Relaxed point defects in Rb2GaAlSn4 (Cc)

Each is one defect in a periodic cell, named by the atoms that it adds and removes. Nearby atoms may have rearranged, and its site needn't be the most stable one. Unless it was free, the lattice is the bulk crystal's, which may come from another functional.

One interstitial Al atom (Al9Ga8Rb16Sn32, charge +2, atomic moments summing to 0.5 μB), relaxed in r2SCAN:
65
Lattice="-4.6578 0 -11.4314 9.2601 -9.2712 -0.0038 -9.2601 -9.2712 0.0038" pbc="T T T"
Sn -10.477 -6.91 -10.929
Sn -1.079 -13.371 -10.189
Sn 3.6 -9.025 -10.189
Sn -5.964 -2.723 -10.171
Sn -6.008 -11.97 -10.08
Sn -5.834 -8.948 -10.1
Sn -1.335 -7.373 -10.085
Sn -1.15 -4.334 -10.068
Al -3.05 -17.545 -9.332
Rb -9.101 -10.231 -9.179
Rb -4.34 -5.722 -9.152
Rb -2.975 -10.609 -8.952
Rb 1.8 -6.024 -9.026
Rb 0.868 -9.799 -8.33
Rb -8.248 -6.718 -8.191
Rb -3.659 -14.278 -8.14
Rb -3.482 -2.328 -7.899
Sn -0.443 -12.891 -7.185
Sn 2.514 -12.751 -7.223
Sn -6.674 -12.6 -7.146
Sn -5.08 -8.265 -7.122
Sn 4.118 -8.288 -7.083
Sn -2.062 -7.979 -7.109
Sn -0.341 -3.668 -7.14
Sn -2.155 -17.514 -6.826
Al -1.281 -10.508 -5.807
Ga -5.919 -10.431 -5.798
Al -5.81 -5.783 -5.844
Ga -1.223 -5.795 -5.802
Al 3.335 -5.847 -5.792
Ga -1.263 -15.062 -5.693
Ga 3.317 -10.571 -5.73
Al -1.166 -1.354 -5.686
Sn -3.696 -11.295 -4.516
Sn 0.958 -6.656 -4.504
Sn -3.395 -4.952 -4.458
Sn -3.505 -14.325 -4.351
Sn 1.162 -9.705 -4.391
Sn -8.088 -9.645 -4.389
Sn -8.267 -6.581 -4.405
Sn -3.686 -1.973 -4.368
Rb -6.546 -12.961 -3.3
Rb -1.801 -17.637 -3.153
Rb -1.742 -8.348 -3.234
Rb -5.321 -7.856 -3.198
Rb 3.064 -13.273 -2.79
Rb -1.018 -12.14 -2.66
Rb 3.572 -7.507 -2.62
Rb -1 -2.8 -2.507
Sn 0.19 -15.094 -1.523
Sn -4.251 -10.577 -1.511
Sn 4.892 -10.512 -1.475
Sn 0.325 -5.882 -1.501
Sn -2.713 -5.639 -1.459
Sn -2.813 -14.949 -1.402
Sn 1.856 -10.359 -1.425
Sn -7.239 -10.332 -1.403
Ga -8.195 -8.068 -0.43
Al -3.402 -8.078 -0.222
Ga -3.585 -12.764 -0.059
Ga 5.747 -12.679 -0.118
Al 5.73 -8.18 -0.096
Ga 1.038 -8.137 -0.107
Al 1.057 -12.796 -0.019
Al 1.212 -3.431 -0.017

One interstitial Sn atom (Al8Ga8Rb16Sn33, charge +2), relaxed in r2SCAN:
65
Lattice="-4.6578 0 -11.4314 9.2601 -9.2712 -0.0038 -9.2601 -9.2712 0.0038" pbc="T T T"
Ga -3.488 -17.374 -11.408
Sn -1.131 -13.514 -10.189
Sn -5.854 -9.014 -10.154
Sn 3.557 -8.921 -10.154
Sn -1.124 -4.366 -10.196
Sn -6.001 -2.679 -10.158
Sn -5.985 -12.027 -10.103
Sn -1.352 -7.405 -10.113
Sn -10.532 -7.246 -10.134
Rb -9.049 -10.359 -9.268
Rb -7.348 -5.878 -9.298
Rb -2.965 -10.665 -8.949
Rb 1.64 -6.094 -8.892
Rb -3.821 -14.514 -8.4
Rb 0.839 -9.911 -8.45
Rb -3.788 -5.284 -8.369
Rb -3.339 -1.739 -8.359
Sn -5.041 -8.292 -7.252
Sn -1.938 -17.293 -7.234
Sn -0.457 -12.905 -7.237
Sn 4.168 -8.243 -7.161
Sn -0.406 -3.662 -7.172
Sn 2.54 -12.653 -7.117
Sn -6.697 -12.611 -7.149
Sn -1.935 -8.029 -7.09
Sn -7.959 -8.174 -6.633
Ga -1.334 -15.006 -5.82
Al -1.259 -10.538 -5.81
Ga -5.989 -10.409 -5.769
Ga 3.371 -10.445 -5.772
Al 3.341 -5.875 -5.786
Al -5.993 -5.831 -5.812
Ga -1.235 -5.797 -5.781
Al -1.161 -1.298 -5.803
Sn -3.717 -11.216 -4.467
Sn 0.939 -6.67 -4.502
Sn -3.694 -2.056 -4.513
Sn -3.564 -14.248 -4.396
Sn 1.178 -9.697 -4.404
Sn -3.448 -5.058 -4.439
Sn 0.824 -15.71 -4.303
Sn -8.212 -9.709 -4.161
Rb -2.216 -17.51 -3.577
Rb -6.67 -12.915 -3.342
Rb -1.737 -8.416 -3.119
Rb 2.982 -13.127 -2.921
Rb -0.961 -12.318 -2.803
Rb -5.604 -7.684 -2.831
Rb 3.463 -7.334 -2.421
Rb -1.113 -2.688 -2.434
Sn -4.289 -10.595 -1.504
Sn 4.846 -10.481 -1.534
Sn 0.21 -5.871 -1.475
Sn -2.808 -5.643 -1.484
Sn -2.757 -15.017 -1.389
Sn 1.808 -10.306 -1.409
Sn 0.226 -15.236 -1.314
Sn -7.268 -10.361 -1.17
Ga -3.523 -12.808 -0.121
Al 1.074 -12.802 -0.061
Ga 5.652 -12.653 -0.141
Al 5.801 -8.216 -0.114
Al -3.532 -8.134 -0.146
Ga 0.973 -8.082 -0.042
Al 1.112 -3.573 -0.018

Rb in place of one Al atom (Al7Ga8Rb17Sn32, charge -2), relaxed in r2SCAN:
64
Lattice="-4.6578 0 -11.4314 9.2601 -9.2712 -0.0038 -9.2601 -9.2712 0.0038" pbc="T T T"
Ga -3.721 -17.393 -11.328
Sn -6.001 -12.043 -10.2
Sn -10.589 -7.366 -10.19
Sn -1.116 -13.612 -10.14
Sn -5.75 -8.989 -10.117
Sn -1.338 -7.332 -10.133
Sn -1.081 -4.331 -10.124
Sn -5.934 -2.683 -10.144
Rb 0.275 -10.267 -9.444
Sn 3.735 -9.021 -9.389
Rb -8.813 -10.306 -9.034
Rb -4.144 -14.926 -8.922
Rb -4.15 -5.602 -8.948
Rb -7.872 -6.369 -8.447
Rb -3.373 -11.218 -8.242
Rb 1.299 -6.758 -8.089
Rb -3.257 -2.067 -8.113
Sn -2.062 -8.06 -7.276
Sn -1.791 -17.336 -7.22
Sn -0.325 -12.829 -7.199
Sn -6.641 -12.746 -7.215
Sn 2.636 -12.643 -7.236
Sn -5.095 -8.325 -7.167
Sn -0.335 -3.726 -7.132
Sn 4.568 -8.251 -6.753
Ga -1.163 -15.007 -5.901
Al -1.069 -10.391 -5.887
Ga -5.997 -10.464 -5.809
Ga 3.418 -10.463 -5.771
Al -5.795 -5.933 -5.781
Ga -1.266 -5.884 -5.801
Al -1.045 -1.317 -5.768
Al -5.676 -15.082 -5.714
Sn -3.33 -13.994 -4.602
Sn -3.66 -11.069 -4.564
Sn -3.65 -2.209 -4.538
Sn 1.26 -9.554 -4.389
Sn -8.318 -6.656 -4.447
Sn 1.044 -6.552 -4.418
Sn -3.443 -5.119 -4.368
Sn -8.095 -9.624 -4.282
Rb -2.295 -17.426 -3.779
Rb 2.481 -12.897 -3.562
Rb -1.857 -8.246 -3.371
Rb -6.349 -12.92 -3.158
Rb -1.002 -2.847 -2.579
Rb -1.091 -11.649 -2.401
Rb 3.641 -7.369 -2.299
Rb -5.76 -7.211 -2.341
Sn -2.79 -14.588 -1.819
Sn 4.897 -10.736 -1.809
Sn 0.169 -15.084 -1.523
Sn -4.394 -10.378 -1.528
Sn 0.364 -5.891 -1.454
Sn 1.992 -10.341 -1.368
Sn -2.621 -5.707 -1.356
Sn -7.412 -10.231 -1.348
Rb 6.67 -8.245 -0.415
Ga -3.613 -12.657 -0.2
Ga -3.587 -3.51 -0.196
Al 1.188 -12.766 -0.098
Al -3.406 -8.102 -0.086
Ga 1.084 -8.122 -0.014
Al 1.206 -3.426 -0.022

Rb in place of one Sn atom (Al8Ga8Rb17Sn31, charge +1), relaxed in r2SCAN:
64
Lattice="-4.6578 0 -11.4314 9.2601 -9.2712 -0.0038 -9.2601 -9.2712 0.0038" pbc="T T T"
Al -3.404 -12.547 -11.342
Rb -10.521 -7.232 -11.053
Sn -1.336 -7.313 -10.173
Sn -5.989 -2.716 -10.184
Sn -5.943 -12.023 -10.108
Sn -1.109 -4.284 -10.068
Sn -1.13 -13.188 -9.95
Sn -5.565 -9.035 -9.954
Sn 3.415 -9.004 -10.043
Rb -8.824 -10.157 -9.069
Rb -4.162 -5.605 -8.973
Rb -3.962 -14.965 -8.941
Rb 0.506 -10.135 -8.82
Rb -8.115 -6.424 -8.542
Rb 1.389 -6.419 -8.373
Rb -3.379 -1.913 -8.197
Rb -3.398 -11.227 -8.014
Sn -1.951 -17.408 -7.224
Sn -6.652 -12.664 -7.162
Sn 2.575 -12.667 -7.211
Sn -2.013 -8.031 -7.215
Sn -0.396 -12.882 -7.054
Sn -5.056 -8.231 -7.07
Sn -0.384 -3.583 -7.12
Sn 4.303 -8.283 -7.006
Ga -1.238 -5.776 -5.866
Al -5.745 -15.091 -5.769
Ga -1.288 -15.132 -5.824
Ga 3.324 -10.466 -5.765
Al -5.848 -5.765 -5.848
Al -1.176 -1.183 -5.767
Al -1.081 -10.489 -5.746
Ga -5.947 -10.427 -5.744
Sn 1.001 -6.569 -4.51
Sn -3.431 -4.94 -4.467
Sn -3.661 -1.952 -4.463
Sn -3.405 -14.226 -4.362
Sn -3.643 -11.237 -4.42
Sn -8.295 -6.564 -4.447
Sn -8.136 -9.607 -4.335
Sn 1.218 -9.572 -4.346
Rb -1.902 -8.153 -3.616
Rb -2.057 -17.455 -3.495
Rb -6.551 -12.905 -3.314
Rb 2.843 -12.991 -3.152
Rb -5.343 -7.841 -3.198
Rb -0.954 -12.043 -2.547
Rb 3.574 -7.306 -2.466
Rb -1.049 -2.704 -2.471
Sn 0.338 -15.093 -1.498
Sn -4.166 -10.558 -1.462
Sn 4.945 -10.469 -1.521
Sn 0.252 -5.854 -1.512
Sn 1.936 -10.242 -1.404
Sn -2.787 -5.622 -1.433
Sn -2.658 -14.919 -1.342
Sn -7.245 -10.292 -1.298
Ga 0.449 -17.568 -0.497
Al -2.704 -8.253 -0.379
Ga 5.639 -12.671 -0.052
Ga 1.072 -8.073 -0.093
Al 5.84 -8.108 -0.075
Ga -3.533 -12.767 -0.016
Al 1.202 -3.439 -0.027

Rb in place of one Sn atom (Al8Ga8Rb17Sn31, charge +3, atomic moments summing to 1 μB), relaxed in r2SCAN:
64
Lattice="-4.6578 0 -11.4314 9.2601 -9.2712 -0.0038 -9.2601 -9.2712 0.0038" pbc="T T T"
Al -3.525 -12.618 -11.408
Rb -10.513 -6.867 -11.121
Sn -5.98 -2.759 -10.163
Sn -5.995 -12.024 -10.106
Sn 3.438 -9.06 -10.143
Sn -1.337 -7.41 -10.12
Sn -1.128 -4.347 -10.102
Sn -1.08 -12.745 -10.015
Sn -5.637 -9.044 -9.95
Rb -9.004 -10.19 -9.186
Rb -4.144 -5.621 -8.939
Rb 1.609 -6.15 -8.798
Rb -3.757 -14.772 -8.652
Rb -8.104 -6.402 -8.521
Rb 0.811 -9.833 -8.318
Rb -3.384 -1.933 -8.201
Rb -3.428 -11.103 -8.082
Sn 2.586 -12.695 -7.194
Sn -6.657 -12.632 -7.152
Sn -2.053 -8.028 -7.187
Sn -0.363 -3.626 -7.157
Sn -0.399 -12.831 -7.085
Sn 4.203 -8.295 -7.108
Sn -5.104 -8.23 -7.058
Sn -2.036 -17.433 -7.011
Ga -1.216 -5.795 -5.877
Ga -1.265 -15.073 -5.8
Ga 3.35 -10.494 -5.759
Al -5.852 -5.773 -5.832
Al 3.431 -5.848 -5.808
Al -1.166 -10.499 -5.725
Ga -5.972 -10.426 -5.738
Al -1.153 -1.283 -5.743
Sn -3.684 -11.262 -4.452
Sn 0.994 -6.632 -4.544
Sn -3.405 -4.942 -4.493
Sn -3.651 -1.974 -4.46
Sn -3.471 -14.269 -4.389
Sn 1.207 -9.631 -4.352
Sn -8.287 -6.573 -4.434
Sn -8.138 -9.602 -4.324
Rb -1.875 -8.191 -3.589
Rb -2.028 -17.534 -3.375
Rb -6.627 -12.92 -3.36
Rb -5.327 -7.88 -3.211
Rb 2.869 -13.027 -3.121
Rb -0.964 -12.172 -2.671
Rb 3.54 -7.346 -2.465
Rb -1.03 -2.664 -2.426
Sn 0.311 -15.125 -1.484
Sn -4.135 -10.602 -1.505
Sn 4.891 -10.514 -1.513
Sn 0.266 -5.875 -1.502
Sn -2.747 -5.644 -1.477
Sn 1.875 -10.274 -1.406
Sn -2.701 -14.983 -1.341
Sn -7.158 -10.327 -1.27
Ga 0.583 -17.591 -0.476
Al -2.737 -8.286 -0.399
Ga -3.549 -12.802 -0.055
Ga 5.719 -12.696 -0.098
Al 5.768 -8.227 -0.065
Ga 1.047 -8.103 -0.069
Al 1.213 -3.479 -0.028

Rb in place of one Sn atom (Al8Ga8Rb17Sn31, charge +5), loosely relaxed in r2SCAN:
64
Lattice="-4.6578 0 -11.4314 9.2601 -9.2712 -0.0038 -9.2601 -9.2712 0.0038" pbc="T T T"
Rb -10.46 -6.828 -11.212
Sn 3.415 -9.072 -10.162
Sn -1.075 -12.738 -10.109
Sn -6.013 -12.015 -10.111
Sn -1.369 -7.405 -10.104
Sn -1.14 -4.357 -10.116
Sn -5.982 -2.77 -10.148
Sn -5.672 -9.044 -9.945
Rb -9.106 -10.163 -9.253
Rb -4.171 -5.624 -8.967
Rb 1.614 -6.112 -8.815
Rb -3.75 -14.759 -8.665
Rb -8.097 -6.424 -8.534
Rb 0.861 -9.759 -8.228
Rb -3.394 -1.935 -8.193
Rb -3.427 -11.09 -8.121
Sn 2.58 -12.691 -7.188
Sn -6.685 -12.598 -7.159
Sn -2.071 -8.014 -7.168
Sn -0.378 -3.621 -7.173
Sn -0.4 -12.777 -7.136
Sn 4.144 -8.29 -7.116
Sn -5.112 -8.218 -7.064
Sn -2.127 -17.434 -6.841
Ga -1.187 -5.793 -5.874
Ga -1.246 -15.068 -5.804
Al 3.407 -5.827 -5.819
Al -5.833 -5.746 -5.843
Al -1.185 -10.486 -5.728
Ga 3.332 -10.497 -5.746
Ga -5.942 -10.428 -5.748
Al -1.124 -1.263 -5.737
Sn -3.676 -11.262 -4.461
Sn 1.002 -6.624 -4.532
Sn -3.388 -4.941 -4.531
Sn -3.481 -14.308 -4.412
Sn -8.099 -9.595 -4.359
Sn 1.192 -9.636 -4.359
Sn -8.259 -6.541 -4.436
Sn -3.661 -1.958 -4.44
Rb -1.842 -8.207 -3.563
Rb -6.582 -12.937 -3.328
Rb -5.285 -7.867 -3.263
Rb -1.904 -17.656 -3.168
Rb 2.923 -13.044 -3.069
Rb -0.94 -12.225 -2.755
Rb 3.589 -7.435 -2.538
Rb -1.003 -2.7 -2.454
Sn -2.725 -5.659 -1.556
Sn 0.287 -15.132 -1.471
Sn -4.123 -10.579 -1.535
Sn 0.29 -5.87 -1.503
Sn 4.824 -10.53 -1.356
Sn 1.807 -10.273 -1.396
Sn -2.73 -14.987 -1.347
Sn -7.135 -10.321 -1.257
Ga 0.638 -17.591 -0.42
Al -2.75 -8.268 -0.391
Ga -3.563 -12.787 -0.08
Ga 1.021 -8.09 -0.06
Ga -3.488 -3.537 -0.075
Al 1.071 -12.634 -0.015
Al 5.715 -8.204 -0.002
Al 1.207 -3.472 -0.023

Rb in place of one Sn atom (Al8Ga8Rb17Sn31, charge -1, atomic moments summing to 0.8 μB), relaxed in r2SCAN:
64
Lattice="-4.6578 0 -11.4314 9.2601 -9.2712 -0.0038 -9.2601 -9.2712 0.0038" pbc="T T T"
Al -3.327 -12.248 -11.323
Ga -12.559 -8.785 -10.962
Sn -5.926 -11.906 -10.197
Sn -1.398 -7.302 -10.235
Sn -10.579 -7.21 -10.223
Sn -5.955 -2.713 -10.214
Sn -1.063 -13.447 -10.133
Sn 3.463 -8.965 -10.129
Sn -5.759 -8.886 -10.084
Sn -1.078 -4.28 -10.141
Rb -8.973 -10.27 -9.184
Rb 0.437 -10.209 -9.013
Rb -4.131 -5.577 -8.974
Rb -3.746 -14.478 -8.387
Rb 1.298 -6.381 -8.432
Rb -3.368 -10.993 -8.161
Rb -7.975 -6.553 -8.208
Rb -3.391 -1.977 -8.151
Sn 4.171 -8.239 -7.251
Sn -2.034 -17.314 -7.207
Sn 2.598 -12.69 -7.241
Sn -6.678 -12.583 -7.232
Sn -1.97 -7.997 -7.182
Sn -0.39 -12.894 -7.115
Sn -4.977 -8.197 -7.064
Sn -0.382 -3.572 -7.076
Al -5.867 -15.036 -5.897
Ga 3.337 -10.474 -5.861
Ga -1.214 -15.122 -5.794
Al -1.134 -10.477 -5.771
Al -10.366 -10.402 -5.78
Ga -5.84 -10.404 -5.771
Al -5.795 -5.791 -5.793
Ga -1.205 -5.792 -5.779
Sn -3.49 -14.265 -4.505
Sn -8.015 -9.498 -4.467
Sn -3.629 -1.915 -4.472
Sn -3.599 -11.248 -4.436
Sn 1.17 -9.683 -4.406
Sn 1.008 -6.623 -4.445
Sn -8.208 -6.476 -4.441
Sn -3.401 -4.945 -4.438
Rb 4.035 -8.001 -3.537
Rb -6.55 -12.943 -3.418
Rb -1.832 -8.312 -3.272
Rb -1.622 -17.453 -3.044
Rb 2.951 -13.035 -2.962
Rb -0.835 -12.584 -2.813
Rb -5.648 -7.48 -2.591
Rb -0.951 -2.789 -2.645
Sn -3.97 -14.886 -1.529
Sn -4.218 -10.502 -1.514
Sn 4.977 -10.479 -1.475
Sn 1.965 -10.102 -1.456
Sn 0.369 -5.824 -1.532
Sn -7.203 -10.403 -1.416
Sn -2.674 -5.613 -1.439
Rb -0.311 -15.23 -0.541
Al 5.635 -8.024 -0.198
Ga -3.487 -12.703 -0.134
Ga 5.737 -12.719 -0.133
Al -3.412 -7.997 -0.088
Ga 1.01 -8.018 -0.124
Al 1.252 -3.464 -0.106

Rb in place of one Sn atom (Al8Ga8Rb17Sn31, charge -3), relaxed in r2SCAN:
64
Lattice="-4.6578 0 -11.4314 9.2601 -9.2712 -0.0038 -9.2601 -9.2712 0.0038" pbc="T T T"
Al -3.401 -12.78 -11.424
Rb -11.366 -7.536 -10.657
Sn -5.713 -8.993 -10.197
Sn -5.95 -2.649 -10.176
Sn -0.993 -13.432 -10.085
Sn -5.907 -12.053 -10.086
Sn -1.253 -7.371 -10.046
Sn -1.129 -4.32 -10.024
Sn 3.709 -8.95 -9.946
Rb -4.293 -5.661 -9.147
Rb -8.73 -10.202 -8.885
Rb 1.762 -6.091 -8.943
Rb -3.018 -10.674 -8.765
Rb 0.801 -9.882 -8.472
Rb -8.194 -6.566 -8.399
Rb -3.652 -14.498 -8.276
Rb -3.368 -2.022 -8.108
Sn -1.964 -17.482 -7.166
Sn -0.43 -12.833 -7.167
Sn 2.58 -12.709 -7.238
Sn -5.076 -8.245 -7.17
Sn -6.586 -12.653 -7.102
Sn -2.033 -7.951 -7.102
Sn -0.335 -3.651 -7.078
Sn 4.287 -8.269 -7.017
Al -5.813 -5.819 -5.865
Ga -1.246 -15.106 -5.814
Al -1.207 -10.467 -5.759
Ga 3.364 -10.507 -5.77
Ga -5.901 -10.395 -5.808
Ga -1.197 -5.796 -5.751
Al 3.464 -5.913 -5.713
Al -1.167 -1.255 -5.719
Sn -3.651 -11.202 -4.496
Sn 1.031 -6.645 -4.458
Sn -3.66 -2.048 -4.453
Sn -3.412 -14.189 -4.383
Sn 1.236 -9.664 -4.354
Sn -8.116 -9.638 -4.351
Sn -8.292 -6.601 -4.428
Sn -3.411 -5.002 -4.393
Rb -2.337 -17.428 -3.704
Rb -6.511 -12.901 -3.346
Rb 2.835 -13.049 -3.158
Rb -1.682 -8.318 -3.159
Rb -5.327 -7.837 -3.125
Rb -1.039 -11.993 -2.488
Rb -1.039 -2.72 -2.466
Rb 3.581 -7.236 -2.266
Sn 4.958 -10.475 -1.582
Sn 0.29 -15.136 -1.521
Sn 0.32 -5.837 -1.458
Sn -2.647 -14.912 -1.406
Sn -4.252 -10.523 -1.372
Sn -7.316 -10.279 -1.429
Sn 1.942 -10.295 -1.383
Sn -2.76 -5.644 -1.332
Ga -0.147 -17.803 -1.03
Al 6.227 -8.315 -0.226
Ga 5.708 -12.593 -0.087
Al -3.375 -8.149 -0.09
Al 1.256 -3.412 -0.08
Ga -3.559 -12.776 -0.006
Ga 1.144 -8.083 -0.029

Rb in place of one Sn atom (Al8Ga8Rb17Sn31, charge +2, atomic moments summing to 0.5 μB), relaxed in r2SCAN:
64
Lattice="-4.6578 0 -11.4314 9.2601 -9.2712 -0.0038 -9.2601 -9.2712 0.0038" pbc="T T T"
Al -3.509 -12.603 -11.403
Rb -10.497 -6.92 -11.112
Sn -5.981 -2.739 -10.167
Sn -5.983 -12.029 -10.102
Sn 3.437 -9.033 -10.107
Sn -1.346 -7.404 -10.14
Sn -1.124 -4.343 -10.086
Sn -1.085 -12.763 -9.993
Sn -5.613 -9.044 -9.938
Rb -8.959 -10.204 -9.181
Rb -4.15 -5.615 -8.94
Rb -3.827 -14.846 -8.774
Rb 1.492 -6.255 -8.6
Rb -8.105 -6.403 -8.521
Rb 0.78 -9.895 -8.371
Rb -3.371 -1.902 -8.227
Rb -3.437 -11.159 -8.032
Sn -1.947 -17.417 -7.241
Sn 2.592 -12.69 -7.19
Sn -2.052 -8.034 -7.197
Sn -0.402 -12.86 -7.054
Sn -6.661 -12.643 -7.149
Sn 4.289 -8.285 -7.051
Sn -5.096 -8.232 -7.053
Sn -0.381 -3.595 -7.128
Ga -1.225 -5.791 -5.877
Ga -1.31 -15.137 -5.824
Ga 3.355 -10.479 -5.76
Al -5.861 -5.778 -5.825
Al 3.47 -5.837 -5.791
Al -1.182 -1.197 -5.775
Al -1.157 -10.502 -5.721
Ga -5.984 -10.422 -5.732
Sn 0.998 -6.62 -4.535
Sn -3.414 -4.944 -4.486
Sn -3.649 -1.978 -4.467
Sn -3.451 -14.241 -4.374
Sn -3.682 -11.252 -4.432
Sn 1.211 -9.623 -4.351
Sn -8.311 -6.56 -4.437
Sn -8.159 -9.593 -4.32
Rb -1.879 -8.184 -3.592
Rb -2.085 -17.487 -3.489
Rb -6.618 -12.908 -3.351
Rb -5.338 -7.878 -3.201
Rb 2.863 -13.02 -3.126
Rb -0.961 -12.179 -2.665
Rb 3.553 -7.343 -2.47
Rb -1.029 -2.662 -2.452
Sn 0.327 -15.125 -1.476
Sn -4.134 -10.601 -1.488
Sn 4.901 -10.507 -1.521
Sn 0.269 -5.864 -1.511
Sn -2.744 -5.64 -1.467
Sn 1.881 -10.267 -1.412
Sn -2.677 -14.991 -1.316
Sn -7.172 -10.314 -1.27
Ga 0.571 -17.584 -0.456
Al -2.717 -8.286 -0.388
Ga 5.709 -12.688 -0.093
Al 5.788 -8.212 -0.061
Ga 1.043 -8.097 -0.081
Ga -3.538 -12.813 -0.036
Al 1.216 -3.47 -0.028

Rb in place of one Sn atom (Al8Ga8Rb17Sn31, charge +4, atomic moments summing to 0.5 μB), loosely relaxed in r2SCAN:
64
Lattice="-4.6578 0 -11.4314 9.2601 -9.2712 -0.0038 -9.2601 -9.2712 0.0038" pbc="T T T"
Rb -10.505 -6.9 -11.056
Sn 3.438 -9.072 -10.169
Sn -1.072 -12.736 -10.073
Sn -5.989 -12.022 -10.106
Sn -1.348 -7.418 -10.109
Sn -1.125 -4.361 -10.103
Sn -5.975 -2.778 -10.148
Sn -5.643 -9.043 -9.944
Rb -9.004 -10.191 -9.192
Rb -4.133 -5.619 -8.927
Rb 1.617 -6.138 -8.801
Rb -3.767 -14.756 -8.678
Rb -8.084 -6.424 -8.524
Rb 0.882 -9.762 -8.234
Rb -3.359 -1.923 -8.234
Rb -3.435 -11.132 -8.06
Sn 2.6 -12.687 -7.196
Sn -2.063 -8.037 -7.176
Sn -0.377 -3.633 -7.158
Sn -0.386 -12.785 -7.142
Sn -6.682 -12.627 -7.144
Sn 4.214 -8.283 -7.111
Sn -5.105 -8.227 -7.058
Sn -2.041 -17.427 -6.993
Ga -1.206 -5.811 -5.879
Ga -1.293 -15.048 -5.816
Ga 3.364 -10.481 -5.758
Al -5.846 -5.766 -5.839
Al 3.428 -5.84 -5.811
Al -1.171 -10.491 -5.723
Ga -5.973 -10.419 -5.741
Al -1.154 -1.29 -5.748
Sn 0.995 -6.64 -4.541
Sn -8.291 -6.538 -4.465
Sn -3.401 -4.965 -4.503
Sn -3.653 -2.01 -4.468
Sn -3.49 -14.261 -4.394
Sn -3.691 -11.258 -4.446
Sn 1.212 -9.636 -4.356
Sn -8.146 -9.59 -4.35
Rb -1.868 -8.204 -3.567
Rb -2.047 -17.548 -3.402
Rb -6.64 -12.914 -3.373
Rb -5.347 -7.854 -3.195
Rb 2.889 -13.029 -3.11
Rb -0.966 -12.182 -2.695
Rb 3.548 -7.332 -2.454
Rb -1.032 -2.652 -2.412
Sn 0.306 -15.137 -1.509
Sn -4.134 -10.592 -1.505
Sn 4.852 -10.523 -1.456
Sn 0.267 -5.872 -1.508
Sn -2.751 -5.654 -1.516
Sn 1.845 -10.263 -1.403
Sn -2.688 -14.988 -1.334
Sn -7.134 -10.343 -1.237
Ga 0.607 -17.604 -0.493
Al -2.753 -8.274 -0.377
Ga -3.545 -12.804 -0.056
Ga 5.744 -12.75 -0.085
Ga 1.033 -8.088 -0.058
Al 1.106 -12.626 -0.004
Al 5.758 -8.229 -0.038
Al 1.211 -3.499 -0.023

Rb in place of one Sn atom (Al8Ga8Rb17Sn31, charge -2, atomic moments summing to 0.4 μB), relaxed in r2SCAN:
64
Lattice="-4.6578 0 -11.4314 9.2601 -9.2712 -0.0038 -9.2601 -9.2712 0.0038" pbc="T T T"
Al -3.402 -12.779 -11.43
Rb -11.258 -7.543 -10.728
Sn -5.949 -2.649 -10.158
Sn -1.007 -13.431 -10.082
Sn -5.906 -12.049 -10.079
Sn -5.682 -9.004 -10.108
Sn -1.255 -7.381 -10.051
Sn -1.124 -4.32 -10.036
Sn 3.721 -8.941 -9.925
Rb -4.253 -5.652 -9.09
Rb -8.78 -10.216 -8.962
Rb 1.738 -6.108 -8.908
Rb -2.98 -10.669 -8.795
Rb 0.812 -9.883 -8.453
Rb -8.179 -6.542 -8.45
Rb -3.669 -14.529 -8.307
Rb -3.371 -2.016 -8.1
Sn -1.96 -17.479 -7.175
Sn -0.434 -12.843 -7.156
Sn 2.576 -12.708 -7.22
Sn -6.592 -12.653 -7.107
Sn -5.068 -8.253 -7.13
Sn -2.022 -7.958 -7.103
Sn -0.341 -3.64 -7.081
Sn 4.289 -8.271 -7
Al -5.836 -5.822 -5.852
Ga -1.254 -15.104 -5.817
Al -1.199 -10.479 -5.752
Ga 3.36 -10.503 -5.751
Ga -5.933 -10.399 -5.791
Ga -1.19 -5.788 -5.757
Al 3.469 -5.907 -5.705
Al -1.169 -1.245 -5.722
Sn -3.669 -11.207 -4.483
Sn 1.032 -6.642 -4.453
Sn -3.419 -14.188 -4.366
Sn -8.308 -6.598 -4.427
Sn -3.413 -4.997 -4.398
Sn -3.659 -2.047 -4.449
Sn 1.23 -9.651 -4.334
Sn -8.131 -9.63 -4.337
Rb -2.345 -17.425 -3.706
Rb -6.557 -12.904 -3.359
Rb -1.754 -8.258 -3.299
Rb 2.83 -13.035 -3.162
Rb -5.357 -7.833 -3.119
Rb -1.024 -11.998 -2.498
Rb -1.056 -2.711 -2.452
Rb 3.572 -7.213 -2.241
Sn 4.952 -10.465 -1.579
Sn 0.305 -15.134 -1.513
Sn 0.287 -5.854 -1.452
Sn -2.626 -14.925 -1.392
Sn -4.274 -10.583 -1.416
Sn -7.334 -10.288 -1.414
Sn 1.936 -10.288 -1.379
Sn -2.77 -5.61 -1.331
Ga -0.147 -17.789 -1.006
Al 6.231 -8.318 -0.213
Al -3.16 -8.222 -0.227
Ga 5.691 -12.562 -0.052
Al 1.237 -3.42 -0.068
Ga -3.536 -12.795 -0.002
Ga 1.124 -8.082 -0.027
